Relaxed crystal structures

Tl5Cu4S4 (I4/m), relaxed in r2SCAN:
{"group": "I4/m", "cell": {"a": 12.134, "c": 3.855}, "sites": [["Tl", "2a", 0, 0, 0], ["Tl", "8h", 0.2912, 0.3668, 0], ["Cu", "8h", 0.0928, 0.5657, 0], ["S", "8h", 0.0404, 0.3007, 0]]}

TlCuS2 (I-42d), relaxed in r2SCAN:
{"group": "I-42d", "cell": {"a": 5.626, "c": 11.261}, "sites": [["Tl", "4a", 0, 0, 0], ["Cu", "4b", 0, 0, 0.5], ["S", "8d", 0.2966, 0.25, 0.125]]}

Ba2CuS3 (Cmcm), relaxed in r2SCAN:
{"group": "Cmcm", "cell": {"a": 15.081, "b": 6.718, "c": 6.584}, "sites": [["Ba", "8g", 0.1455, 0.2253, 0.25], ["Cu", "4c", 0, 0.7596, 0.25], ["S", "4a", 0, 0, 0], ["S", "8g", 0.1483, 0.6917, 0.25]]}

Ba2ZnS3 (Cmc21), no spin, relaxed in r2SCAN:
{"group": "Cmc2_1", "cell": {"a": 14.323, "b": 8.338, "c": 6.471}, "sites": [["Ba", "8b", 0.1551, 0.3104, 0], ["Zn", "4a", 0, 0.1648, 0.5429], ["S", "8b", 0.1404, 0.3181, 0.4916], ["S", "4a", 0, 0.0875, 0.8896]]}
